Relaxed structures from a DFT study of B at the coincidence interface of Ir(111) with β-Si3N4(0001)

They can include metastable forms and reference structures, such as a clean host or a free molecule. Learned potentials proposed many of the starting structures, and made any amorphous part.

A slab (BIr125N96Si72), relaxed in r2SCAN with the first 67 atoms held:
294
Lattice="13.5935 0 0 -6.7967 11.7723 0 0 0 34.08" pbc="T T F"
N 4.512 0.007 15.265
N 11.263 1.143 15.309
N 2.021 1.412 15.267
N 6.974 1.462 15.267
Si 5.238 1.579 15.294
N 4.63 4.959 15.343
N 0.153 5.286 15.309
N 8.916 5.365 15.309
N -2.256 8.92 15.267
N 1.944 9.202 15.343
N 6.962 9.406 15.343
Si -1.286 10.365 15.294
Si -4.009 11.622 15.294
Si -1.24 2.526 15.41
Si 9.57 3.73 15.41
Si -1.59 5.539 15.41
Si 5.612 6.444 15.424
Si 2.74 7.608 15.424
Si 5.184 9.514 15.424
N 11.308 3.931 15.517
N 4.512 7.856 15.495
Si 10.638 0.276 16.682
Si 7.883 1.437 16.733
Si 1.588 2.211 16.733
N 4.718 2.366 16.71
N 2.419 3.825 16.675
Si 4.221 4.007 16.731
Si 1.216 5.178 16.682
Si 8.479 6.34 16.682
N 6.784 6.451 16.665
N 2.16 6.59 16.665
N -4.545 8.058 16.675
Si -2.731 8.146 16.733
Si 7.99 9.528 16.731
Si 1.325 10.032 16.731
N -0.345 10.422 16.71
N 4.593 10.525 16.665
N -4.431 10.778 16.71
N 2.068 11.683 16.675
N -0.155 2.509 16.801
N 9.012 2.798 16.801
N -2.118 6.487 16.801
Ir 4.514 1.592 18.641
Ir 10.074 1.666 18.585
Ir 0.295 3.995 18.585
Ir 9.963 6.134 18.585
Ir -3.658 10.989 18.641
Ir -0.913 10.986 18.641
Ir -0.835 1.588 18.661
Ir 8.554 3.848 18.661
Ir 7.115 6.255 18.73
Ir -0.98 6.359 18.661
Ir 1.825 6.401 18.73
Ir 4.596 10.91 18.73
Ir 11.308 3.931 18.84
Ir 3.032 3.961 18.783
Ir 5.827 3.951 18.783
Ir 8.624 8.521 18.783
Ir 0.473 8.669 18.783
Ir 7.236 10.947 18.783
Ir 1.879 11.084 18.783
Ir 1.815 1.53 18.889
Ir 7.179 1.582 18.889
Ir 4.49 6.31 18.857
Ir 3.184 8.647 18.857
Ir 5.862 8.61 18.857
Ir -2.255 8.682 18.889
N 4.512 0.007 6.501
N 11.309 3.931 6.519
N 4.512 7.856 6.519
N 11.291 1.085 6.721
N 2.058 1.45 6.713
N 6.989 1.412 6.713
N 4.492 5.014 6.718
N 0.189 5.34 6.721
N 8.852 5.37 6.721
N -2.307 8.933 6.713
N 2.061 9.293 6.718
N 6.983 9.259 6.718
Si 2.811 0.054 6.941
Si 5.403 1.457 6.941
Si -1.474 10.283 6.941
Si 12.12 2.436 6.957
Si 9.608 3.977 6.957
Si -1.395 5.381 6.957
Si 5.324 6.362 6.956
Si 2.812 7.899 6.956
Si 5.399 9.306 6.956
N 9.045 0.006 8.084
Si 10.8 0.193 8.062
Si 8.006 1.433 8.055
Si 1.53 2.321 8.055
N 4.71 2.466 8.139
N 2.247 3.933 8.084
Si 4.002 4.121 8.058
Si 1.207 5.36 8.062
Si 8.326 6.241 8.062
N 9.041 7.855 8.084
Si -2.798 8.041 8.055
Si 8.001 9.281 8.058
Si 1.533 10.165 8.058
N -0.255 10.379 8.139
N -4.513 10.722 8.139
N -0.256 2.537 8.156
N 9.087 2.872 8.156
N -2.091 6.385 8.156
N 6.54 6.459 8.157
N 2.288 6.797 8.157
N 4.707 10.311 8.157
N 4.512 0.007 9.528
N 11.335 1.014 9.581
N 1.973 1.447 9.571
N 7.028 1.486 9.571
Si 5.262 1.638 9.603
Si -1.248 2.469 9.624
Si 9.523 3.765 9.624
N 11.309 3.931 9.559
N 4.535 4.943 9.578
N 0.229 5.413 9.581
N 8.769 5.368 9.581
Si -1.536 5.561 9.624
Si 5.549 6.394 9.624
Si 2.728 7.689 9.624
N 4.512 7.856 9.558
N -2.263 8.861 9.571
N 1.978 9.292 9.578
N 7.023 9.332 9.578
Si 5.26 9.484 9.624
Si -1.247 10.314 9.603
Si -4.072 11.614 9.603
N 9.046 0.005 11.026
Si 10.808 0.187 11.015
Si 8.009 1.441 11.005
Si 1.522 2.319 11.005
N -0.251 2.49 11.048
N 4.749 2.501 11.02
N 9.043 2.89 11.048
N 2.247 3.935 11.026
Si 4.01 4.12 11.015
Si 1.208 5.37 11.015
Si 8.316 6.237 11.015
N -2.053 6.414 11.048
N 6.546 6.411 11.046
N 2.244 6.816 11.046
N 9.04 7.854 11.025
Si -2.792 8.035 11.005
Si 7.998 9.288 11.015
Si 1.528 10.158 11.015
N -0.244 10.328 11.02
N 4.746 10.34 11.046
N -4.563 10.738 11.02
N 4.512 0.007 12.428
N 2 1.444 12.444
N 7.012 1.465 12.444
N -2.273 8.886 12.444
N 11.325 1.044 12.458
Si 5.238 1.629 12.451
Si -1.246 2.493 12.494
Si 9.543 3.751 12.494
N 11.309 3.931 12.507
N 4.529 4.974 12.465
N 0.208 5.39 12.458
N 8.8 5.361 12.458
Si -1.558 5.551 12.494
Si 5.557 6.423 12.495
Si 2.749 7.667 12.495
N 4.512 7.856 12.5
N 2.008 9.281 12.465
N 6.999 9.311 12.465
Si 5.23 9.477 12.495
Si -1.243 10.34 12.451
Si -4.052 11.598 12.451
Si 10.815 0.194 13.895
Si 8.011 1.446 13.879
Si 1.517 2.318 13.879
N -0.255 2.484 13.935
N 4.743 2.499 13.878
N 9.041 2.897 13.935
N 2.251 3.941 13.936
Si 4.031 4.121 13.905
Si 1.199 5.372 13.895
Si 8.319 6.228 13.895
N -2.047 6.413 13.935
N 6.559 6.425 13.922
N 2.25 6.797 13.922
N 9.033 7.855 13.936
Si -2.789 8.03 13.879
Si 7.987 9.307 13.905
Si 1.518 10.139 13.905
N -0.243 10.334 13.878
N 4.727 10.344 13.922
N -4.558 10.734 13.878
N 2.252 11.771 13.936
Ir 11.317 0.819 20.835
Ir 0.402 5.488 20.844
Ir 8.612 5.476 20.843
Ir 0.423 0.786 20.997
Ir 3.197 0.764 20.95
Ir 5.827 0.762 20.951
Ir 8.6 0.816 21.022
Ir -0.932 3.138 21.003
Ir 1.762 3.139 21.019
Ir 4.485 3.136 20.955
Ir 9.948 3.149 21.005
Ir 7.236 3.155 20.994
Ir -2.28 5.499 21.005
Ir 3.111 5.494 20.971
Ir 5.865 5.468 20.984
Ir -3.623 7.825 21.02
Ir -0.921 7.84 20.998
Ir 7.251 7.818 20.97
Ir 1.77 7.871 20.982
Ir 4.511 7.851 21.019
Ir -4.983 10.184 20.957
Ir 0.438 10.23 20.957
Ir 3.168 10.242 20.973
Ir 5.9 10.217 20.985
Ir -2.287 10.255 20.954
Ir 1.787 0.004 23.191
Ir 4.511 0.004 23.216
Ir 7.23 0.014 23.174
Ir 9.953 0 23.192
Ir 0.421 2.352 23.201
Ir 3.147 2.353 23.18
Ir 5.868 2.362 23.197
Ir 8.589 2.372 23.202
Ir 11.302 2.352 23.189
Ir -0.916 4.706 23.18
Ir 1.792 4.722 23.189
Ir 4.497 4.708 23.184
Ir 7.22 4.725 23.197
Ir 9.943 4.717 23.18
Ir -2.275 7.055 23.207
Ir 0.446 7.068 23.195
Ir 3.139 7.077 23.194
Ir 5.869 7.055 23.193
Ir 8.581 7.062 23.188
Ir -3.643 9.421 23.182
Ir -0.918 9.422 23.2
Ir 1.798 9.437 23.18
Ir 4.524 9.427 23.193
Ir 7.236 9.415 23.18
Ir 5.866 11.763 23.198
Ir 1.79 1.571 25.411
Ir 4.504 1.569 25.39
Ir 7.225 1.579 25.41
Ir 9.95 1.582 25.388
Ir 12.664 1.573 25.398
Ir 0.426 3.931 25.389
Ir 3.141 3.928 25.39
Ir 5.869 3.931 25.397
Ir 8.587 3.934 25.401
Ir 11.307 3.93 25.404
Ir -0.934 6.288 25.407
Ir 1.783 6.284 25.401
Ir 4.508 6.283 25.399
Ir 7.236 6.281 25.402
Ir 9.961 6.283 25.396
Ir -2.281 8.638 25.409
Ir 0.425 8.643 25.403
Ir 3.152 8.639 25.399
Ir 5.872 8.635 25.399
Ir 8.603 8.637 25.398
Ir -3.642 10.978 25.392
Ir -0.926 10.987 25.393
Ir 1.795 11 25.396
Ir 4.511 10.999 25.4
Ir 7.228 10.99 25.401
Ir 0.429 0.791 27.579
Ir 3.141 0.799 27.578
Ir 5.879 0.799 27.579
Ir 8.591 0.8 27.572
Ir 11.302 0.789 27.569
Ir -0.93 3.139 27.576
Ir 1.787 3.14 27.569
Ir 7.223 3.144 27.576
Ir 9.949 3.139 27.577
Ir 4.51 3.156 27.555
Ir -2.286 5.449 27.569
Ir 0.444 5.48 27.579
Ir 3.153 5.495 27.565
Ir 5.862 5.49 27.572
Ir 8.581 5.487 27.579
Ir -3.733 7.798 27.635
Ir -0.84 7.801 27.64
Ir 7.211 7.848 27.574
Ir 1.806 7.853 27.58
Ir 4.51 7.852 27.572
Ir -5.045 10.229 27.556
Ir 0.472 10.229 27.555
Ir 3.161 10.208 27.568
Ir 5.864 10.21 27.574
Ir -2.286 10.312 27.64
B -2.286 8.641 28.744

A slab (BIr125N96Si72), relaxed in r2SCAN with the first 67 atoms held:
294
Lattice="13.5935 0 0 -6.7967 11.7723 0 0 0 34.08" pbc="T T F"
N 4.512 0.007 15.265
N 11.263 1.143 15.309
N 2.021 1.412 15.267
N 6.974 1.462 15.267
Si 5.238 1.579 15.294
N 4.63 4.959 15.343
N 0.153 5.286 15.309
N 8.916 5.365 15.309
N -2.256 8.92 15.267
N 1.944 9.202 15.343
N 6.962 9.406 15.343
Si -1.286 10.365 15.294
Si -4.009 11.622 15.294
Si -1.24 2.526 15.41
Si 9.57 3.73 15.41
Si -1.59 5.539 15.41
Si 5.612 6.444 15.424
Si 2.74 7.608 15.424
Si 5.184 9.514 15.424
N 11.308 3.931 15.517
N 4.512 7.856 15.495
Si 10.638 0.276 16.682
Si 7.883 1.437 16.733
Si 1.588 2.211 16.733
N 4.718 2.366 16.71
N 2.419 3.825 16.675
Si 4.221 4.007 16.731
Si 1.216 5.178 16.682
Si 8.479 6.34 16.682
N 6.784 6.451 16.665
N 2.16 6.59 16.665
N -4.545 8.058 16.675
Si -2.731 8.146 16.733
Si 7.99 9.528 16.731
Si 1.325 10.032 16.731
N -0.345 10.422 16.71
N 4.593 10.525 16.665
N -4.431 10.778 16.71
N 2.068 11.683 16.675
N -0.155 2.509 16.801
N 9.012 2.798 16.801
N -2.118 6.487 16.801
Ir 4.514 1.592 18.641
Ir 10.074 1.666 18.585
Ir 0.295 3.995 18.585
Ir 9.963 6.134 18.585
Ir -3.658 10.989 18.641
Ir -0.913 10.986 18.641
Ir -0.835 1.588 18.661
Ir 8.554 3.848 18.661
Ir 7.115 6.255 18.73
Ir -0.98 6.359 18.661
Ir 1.825 6.401 18.73
Ir 4.596 10.91 18.73
Ir 11.308 3.931 18.84
Ir 3.032 3.961 18.783
Ir 5.827 3.951 18.783
Ir 8.624 8.521 18.783
Ir 0.473 8.669 18.783
Ir 7.236 10.947 18.783
Ir 1.879 11.084 18.783
Ir 1.815 1.53 18.889
Ir 7.179 1.582 18.889
Ir 4.49 6.31 18.857
Ir 3.184 8.647 18.857
Ir 5.862 8.61 18.857
Ir -2.255 8.682 18.889
N 4.512 0.007 6.501
N 11.309 3.932 6.519
N 4.512 7.856 6.519
N 11.292 1.085 6.722
N 2.058 1.45 6.714
N 6.988 1.412 6.714
N 4.493 5.014 6.718
N 0.189 5.34 6.722
N 8.853 5.369 6.722
N -2.307 8.933 6.714
N 2.061 9.293 6.718
N 6.983 9.259 6.718
Si 2.811 0.054 6.942
Si 5.403 1.458 6.942
Si -1.474 10.283 6.942
Si 12.12 2.437 6.958
Si 9.609 3.977 6.958
Si -1.396 5.382 6.957
Si 5.325 6.362 6.957
Si 2.812 7.899 6.957
Si 5.399 9.306 6.957
N 9.045 0.006 8.084
Si 10.8 0.193 8.062
Si 8.006 1.433 8.055
Si 1.531 2.321 8.055
N 4.71 2.466 8.139
N 2.247 3.934 8.084
Si 4.002 4.121 8.058
Si 1.207 5.36 8.062
Si 8.326 6.241 8.062
N 9.041 7.855 8.084
Si -2.797 8.041 8.055
Si 8.002 9.281 8.058
Si 1.533 10.165 8.058
N -0.254 10.38 8.139
N -4.512 10.722 8.139
N -0.256 2.537 8.156
N 9.087 2.872 8.156
N -2.091 6.386 8.156
N 6.541 6.459 8.157
N 2.288 6.797 8.157
N 4.707 10.311 8.157
N 4.512 0.007 9.529
N 11.335 1.014 9.581
N 1.974 1.448 9.571
N 7.029 1.486 9.571
Si 5.262 1.638 9.603
Si -1.248 2.469 9.625
Si 9.524 3.765 9.625
N 11.309 3.932 9.559
N 4.535 4.943 9.579
N 0.229 5.413 9.581
N 8.77 5.368 9.581
Si -1.536 5.561 9.625
Si 5.549 6.394 9.624
Si 2.728 7.689 9.624
N 4.512 7.856 9.558
N -2.263 8.861 9.571
N 1.979 9.292 9.579
N 7.023 9.332 9.579
Si 5.26 9.484 9.624
Si -1.247 10.315 9.603
Si -4.072 11.614 9.603
N 9.046 0.005 11.026
Si 10.808 0.187 11.015
Si 8.009 1.441 11.005
Si 1.522 2.319 11.005
N -0.25 2.49 11.048
N 4.749 2.501 11.02
N 9.043 2.891 11.048
N 2.247 3.935 11.026
Si 4.01 4.12 11.016
Si 1.208 5.37 11.015
Si 8.316 6.237 11.015
N -2.053 6.414 11.048
N 6.547 6.411 11.047
N 2.244 6.816 11.047
N 9.04 7.854 11.026
Si -2.791 8.035 11.005
Si 7.998 9.288 11.016
Si 1.528 10.158 11.016
N -0.244 10.328 11.02
N 4.746 10.34 11.047
N -4.563 10.738 11.02
N 4.512 0.007 12.428
N 2 1.444 12.445
N 7.012 1.465 12.445
N -2.273 8.886 12.445
N 11.325 1.044 12.459
Si 5.239 1.629 12.451
Si -1.246 2.493 12.494
Si 9.543 3.751 12.494
N 11.309 3.932 12.507
N 4.529 4.974 12.465
N 0.208 5.39 12.459
N 8.799 5.361 12.459
Si -1.558 5.551 12.494
Si 5.557 6.423 12.495
Si 2.749 7.667 12.495
N 4.512 7.856 12.5
N 2.008 9.281 12.465
N 6.999 9.311 12.465
Si 5.23 9.477 12.495
Si -1.244 10.34 12.451
Si -4.052 11.598 12.451
Si 10.815 0.194 13.895
Si 8.011 1.446 13.879
Si 1.517 2.318 13.879
N -0.255 2.484 13.935
N 4.743 2.499 13.878
N 9.041 2.897 13.935
N 2.251 3.941 13.936
Si 4.031 4.121 13.905
Si 1.199 5.372 13.895
Si 8.319 6.228 13.895
N -2.046 6.413 13.935
N 6.559 6.425 13.922
N 2.25 6.798 13.922
N 9.033 7.855 13.936
Si -2.789 8.03 13.879
Si 7.987 9.307 13.905
Si 1.518 10.139 13.905
N -0.243 10.334 13.878
N 4.727 10.344 13.922
N -4.558 10.734 13.878
N 2.252 11.771 13.936
Ir 11.317 0.82 20.84
Ir 0.403 5.489 20.845
Ir 8.613 5.474 20.843
Ir 3.201 0.763 20.947
Ir 0.423 0.789 20.996
Ir 5.83 0.761 20.952
Ir 8.603 0.817 21.021
Ir -0.933 3.143 21.006
Ir 1.764 3.143 21.021
Ir 4.486 3.136 20.956
Ir 9.948 3.148 21.004
Ir 7.238 3.154 20.993
Ir -2.277 5.497 21.002
Ir 3.111 5.493 20.97
Ir 5.865 5.465 20.983
Ir -3.62 7.82 21.02
Ir -0.917 7.838 21.001
Ir 4.508 7.846 21.021
Ir 7.252 7.815 20.966
Ir 1.77 7.869 20.987
Ir -4.983 10.183 20.956
Ir 0.444 10.231 20.953
Ir 3.166 10.239 20.973
Ir 5.896 10.215 20.986
Ir -2.28 10.254 20.954
Ir 1.791 -0.001 23.191
Ir 4.512 0.002 23.216
Ir 7.231 0.007 23.178
Ir 0.423 2.339 23.189
Ir 3.148 2.353 23.178
Ir 5.87 2.363 23.196
Ir 8.59 2.372 23.203
Ir 11.304 2.352 23.186
Ir -0.918 4.71 23.189
Ir 1.795 4.723 23.195
Ir 4.499 4.708 23.186
Ir 7.221 4.723 23.195
Ir 9.949 4.721 23.184
Ir -2.272 7.06 23.209
Ir 0.449 7.067 23.21
Ir 3.142 7.074 23.199
Ir 5.869 7.054 23.191
Ir 8.583 7.063 23.188
Ir -3.647 9.425 23.162
Ir -0.919 9.419 23.201
Ir 1.795 9.435 23.191
Ir 4.535 9.432 23.179
Ir 7.243 9.413 23.183
Ir 3.159 11.77 23.188
Ir 5.868 11.763 23.192
Ir 1.792 1.57 25.409
Ir 4.506 1.571 25.386
Ir 7.228 1.575 25.407
Ir 9.954 1.579 25.387
Ir 12.666 1.571 25.4
Ir 0.428 3.92 25.369
Ir 3.138 3.93 25.399
Ir 5.871 3.93 25.395
Ir 8.591 3.933 25.397
Ir 11.315 3.931 25.408
Ir -0.915 6.286 25.421
Ir 1.782 6.286 25.422
Ir 4.507 6.285 25.404
Ir 7.236 6.279 25.398
Ir 9.957 6.279 25.395
Ir -2.286 8.64 25.39
Ir 0.435 8.626 25.417
Ir 3.161 8.642 25.381
Ir 5.874 8.635 25.399
Ir 8.597 8.629 25.393
Ir -3.64 10.987 25.388
Ir -0.923 10.992 25.393
Ir 1.798 10.996 25.4
Ir 4.515 10.997 25.401
Ir 7.23 10.992 25.395
Ir 0.437 0.776 27.576
Ir 3.155 0.784 27.572
Ir 5.866 0.79 27.573
Ir 8.595 0.798 27.571
Ir 11.306 0.785 27.571
Ir -0.927 3.148 27.569
Ir 1.786 3.137 27.566
Ir 4.516 3.139 27.558
Ir 7.229 3.141 27.572
Ir 9.951 3.139 27.574
Ir -2.323 5.47 27.581
Ir 3.191 5.476 27.573
Ir 5.879 5.493 27.573
Ir 8.584 5.501 27.573
Ir 7.232 7.846 27.564
Ir -3.641 7.851 27.571
Ir 4.515 7.851 27.575
Ir -5.013 10.209 27.556
Ir -2.285 10.206 27.57
Ir 0.437 10.248 27.562
Ir 3.155 10.204 27.562
Ir 5.883 10.213 27.57
Ir 0.442 5.421 27.681
Ir -0.996 7.888 27.689
Ir 1.862 7.887 27.683
B 0.432 7.074 28.833

A slab (BIr125N96Si72), relaxed in r2SCAN with the first 67 atoms held:
294
Lattice="13.5935 0 0 -6.7967 11.7723 0 0 0 34.08" pbc="T T F"
N 4.512 0.007 15.265
N 11.263 1.143 15.309
N 2.021 1.412 15.267
N 6.974 1.462 15.267
Si 5.238 1.579 15.294
N 4.63 4.959 15.343
N 0.153 5.286 15.309
N 8.916 5.365 15.309
N -2.256 8.92 15.267
N 1.944 9.202 15.343
N 6.962 9.406 15.343
Si -1.286 10.365 15.294
Si -4.009 11.622 15.294
Si -1.24 2.526 15.41
Si 9.57 3.73 15.41
Si -1.59 5.539 15.41
Si 5.612 6.444 15.424
Si 2.74 7.608 15.424
Si 5.184 9.514 15.424
N 11.308 3.931 15.517
N 4.512 7.856 15.495
Si 10.638 0.276 16.682
Si 7.883 1.437 16.733
Si 1.588 2.211 16.733
N 4.718 2.366 16.71
N 2.419 3.825 16.675
Si 4.221 4.007 16.731
Si 1.216 5.178 16.682
Si 8.479 6.34 16.682
N 6.784 6.451 16.665
N 2.16 6.59 16.665
N -4.545 8.058 16.675
Si -2.731 8.146 16.733
Si 7.99 9.528 16.731
Si 1.325 10.032 16.731
N -0.345 10.422 16.71
N 4.593 10.525 16.665
N -4.431 10.778 16.71
N 2.068 11.683 16.675
N -0.155 2.509 16.801
N 9.012 2.798 16.801
N -2.118 6.487 16.801
Ir 4.514 1.592 18.641
Ir 10.074 1.666 18.585
Ir 0.295 3.995 18.585
Ir 9.963 6.134 18.585
Ir -3.658 10.989 18.641
Ir -0.913 10.986 18.641
Ir -0.835 1.588 18.661
Ir 8.554 3.848 18.661
Ir 7.115 6.255 18.73
Ir -0.98 6.359 18.661
Ir 1.825 6.401 18.73
Ir 4.596 10.91 18.73
Ir 11.308 3.931 18.84
Ir 3.032 3.961 18.783
Ir 5.827 3.951 18.783
Ir 8.624 8.521 18.783
Ir 0.473 8.669 18.783
Ir 7.236 10.947 18.783
Ir 1.879 11.084 18.783
Ir 1.815 1.53 18.889
Ir 7.179 1.582 18.889
Ir 4.49 6.31 18.857
Ir 3.184 8.647 18.857
Ir 5.862 8.61 18.857
Ir -2.255 8.682 18.889
B -1.314 9.443 6.137
N 4.457 0.24 6.519
N 11.306 3.921 6.517
N 4.523 7.88 6.518
N -2.129 8.591 6.622
N 11.312 1.083 6.714
N 1.957 1.466 6.714
Si 5.216 1.855 6.674
N 4.451 5.069 6.739
N 0.18 5.364 6.728
N 8.851 5.359 6.715
N 7.004 9.267 6.705
N 6.799 1.055 6.818
N 2.07 9.295 6.75
Si -0.789 11.231 6.795
Si 2.819 0.129 6.948
Si 9.605 3.964 6.946
Si 12.134 2.436 6.962
Si -1.402 5.37 6.967
Si 5.328 6.39 6.962
Si 2.827 7.9 6.975
Si 5.422 9.321 6.95
Si 8.027 9.304 8.043
Si 10.839 0.195 8.063
Si 7.999 1.342 8.098
Si 1.514 2.34 8.066
N 9.012 2.844 8.109
N 2.23 3.956 8.104
Si 3.98 4.184 8.099
Si 1.194 5.374 8.076
Si 8.323 6.241 8.052
N -4.537 7.856 8.052
Si -2.787 7.966 8.063
Si 1.592 10.141 8.127
N -4.465 10.725 8.111
N 2.295 11.763 8.082
N -0.27 2.562 8.177
N 4.775 2.602 8.172
N -2.118 6.327 8.188
N 6.548 6.467 8.158
N 2.29 6.803 8.174
N 4.734 10.318 8.155
N -0.147 10.485 8.232
N 4.523 0.033 9.512
N -2.241 8.859 9.514
N 11.339 1.009 9.584
N 1.979 1.452 9.569
N 7.034 1.484 9.572
Si 5.266 1.663 9.569
Si -1.258 2.466 9.636
Si 9.488 3.75 9.61
N 11.274 3.906 9.558
N 4.512 4.997 9.608
N 0.215 5.409 9.594
N 8.758 5.362 9.569
Si -1.55 5.528 9.646
Si 5.557 6.412 9.634
Si 2.75 7.677 9.645
N 4.529 7.868 9.557
N 2.014 9.28 9.618
N 7.043 9.342 9.565
Si 5.28 9.493 9.623
Si -1.235 10.338 9.564
Si -4.048 11.619 9.591
N 9.042 0.001 11.023
Si 10.807 0.182 11.019
Si 8.004 1.436 11.015
Si 1.526 2.319 11.007
N 4.762 2.513 11.012
N 9.03 2.888 11.042
N 2.249 3.936 11.031
Si 4.013 4.128 11.027
Si 1.207 5.367 11.024
Si 8.323 6.24 11.012
N -2.058 6.411 11.05
N 9.053 7.856 11
Si -2.777 8.041 10.982
Si 8.012 9.294 11.008
Si 1.515 10.153 11.034
N -0.255 10.314 11.018
N 4.758 10.344 11.044
N -4.545 10.739 11.008
N -0.251 2.493 11.05
N 6.556 6.421 11.051
N 2.247 6.81 11.057
N 4.513 0.01 12.424
N 1.999 1.442 12.444
N 7.01 1.461 12.446
Si 5.236 1.633 12.444
N -2.273 8.886 12.43
Si -1.244 10.341 12.446
Si -4.048 11.599 12.447
N 11.321 1.045 12.457
Si -1.246 2.492 12.497
Si 9.543 3.752 12.49
N 11.308 3.932 12.502
N 4.533 4.978 12.473
N 0.207 5.391 12.463
N 8.802 5.363 12.453
Si -1.559 5.553 12.5
Si 5.56 6.425 12.5
Si 2.751 7.667 12.504
N 4.515 7.858 12.498
N 2.006 9.28 12.475
N 7.007 9.313 12.455
Si 5.237 9.478 12.494
Si 10.814 0.194 13.897
Si 8.01 1.446 13.881
Si 1.518 2.318 13.88
N -0.255 2.484 13.934
N 4.744 2.498 13.876
N 9.04 2.898 13.93
N 2.252 3.94 13.935
Si 4.033 4.12 13.91
Si 1.2 5.371 13.899
Si 8.321 6.228 13.895
N -2.047 6.415 13.935
N 6.562 6.428 13.922
N 2.251 6.795 13.924
N 9.034 7.856 13.927
Si -2.789 8.033 13.874
Si 7.988 9.308 13.904
Si 1.514 10.14 13.912
N -0.246 10.333 13.876
N 4.731 10.345 13.918
N -4.556 10.734 13.874
N 2.251 11.771 13.934
Ir 11.317 0.819 20.842
Ir 0.403 5.487 20.844
Ir 8.613 5.475 20.844
Ir 0.423 0.786 20.996
Ir 3.198 0.764 20.951
Ir 5.829 0.762 20.952
Ir 8.602 0.817 21.022
Ir -0.931 3.137 21.004
Ir 1.762 3.138 21.02
Ir 4.486 3.136 20.956
Ir 9.948 3.147 21.004
Ir 7.238 3.154 20.995
Ir -2.279 5.496 21.004
Ir 3.113 5.493 20.971
Ir 5.866 5.467 20.985
Ir -3.623 7.824 21.019
Ir -0.919 7.839 20.997
Ir 7.252 7.818 20.971
Ir 1.772 7.87 20.983
Ir 4.512 7.851 21.02
Ir -4.985 10.185 20.954
Ir 0.444 10.232 20.955
Ir 3.171 10.242 20.973
Ir 5.899 10.216 20.986
Ir -2.286 10.257 20.953
Ir 1.791 -0.001 23.196
Ir 4.513 0.003 23.216
Ir 7.231 0.009 23.179
Ir 0.423 2.35 23.202
Ir 3.149 2.353 23.18
Ir 5.87 2.362 23.197
Ir 8.591 2.371 23.204
Ir 11.304 2.352 23.188
Ir -0.917 4.709 23.185
Ir 1.794 4.721 23.189
Ir 4.5 4.707 23.186
Ir 7.222 4.723 23.196
Ir 9.948 4.719 23.185
Ir -2.273 7.059 23.204
Ir 0.449 7.068 23.196
Ir 3.143 7.075 23.193
Ir 5.87 7.053 23.193
Ir 8.583 7.061 23.19
Ir -3.638 9.418 23.178
Ir -0.92 9.42 23.196
Ir 1.796 9.435 23.186
Ir 4.526 9.425 23.194
Ir 7.243 9.413 23.186
Ir 3.159 11.771 23.189
Ir 5.868 11.762 23.195
Ir 1.792 1.569 25.412
Ir 4.506 1.571 25.39
Ir 7.228 1.578 25.413
Ir 9.953 1.58 25.392
Ir 12.666 1.571 25.403
Ir 0.428 3.928 25.391
Ir 3.143 3.926 25.394
Ir 5.872 3.93 25.4
Ir 8.59 3.932 25.403
Ir 11.309 3.928 25.403
Ir -0.92 6.28 25.403
Ir 1.789 6.281 25.404
Ir 4.511 6.282 25.403
Ir 7.236 6.278 25.404
Ir 9.953 6.277 25.393
Ir -2.279 8.637 25.413
Ir 0.436 8.636 25.401
Ir 3.155 8.639 25.401
Ir 5.875 8.635 25.402
Ir 8.598 8.629 25.395
Ir -3.638 10.987 25.39
Ir -0.923 10.998 25.39
Ir 1.798 11.001 25.395
Ir 4.514 10.997 25.404
Ir 7.23 10.99 25.4
Ir 0.437 0.784 27.582
Ir 3.157 0.786 27.575
Ir 5.87 0.786 27.576
Ir 8.591 0.794 27.575
Ir 11.305 0.786 27.575
Ir -0.928 3.145 27.576
Ir 1.788 3.138 27.573
Ir 4.514 3.145 27.56
Ir 7.229 3.143 27.579
Ir 9.954 3.145 27.577
Ir -2.283 5.491 27.577
Ir 0.439 5.494 27.576
Ir 3.15 5.498 27.569
Ir 5.872 5.493 27.576
Ir 8.592 5.501 27.576
Ir -3.637 7.849 27.573
Ir 7.232 7.847 27.569
Ir -0.925 7.854 27.579
Ir 1.79 7.851 27.575
Ir 4.513 7.852 27.576
Ir -5.006 10.206 27.56
Ir -2.284 10.209 27.578
Ir 0.438 10.204 27.56
Ir 3.155 10.208 27.569
Ir 5.876 10.209 27.575
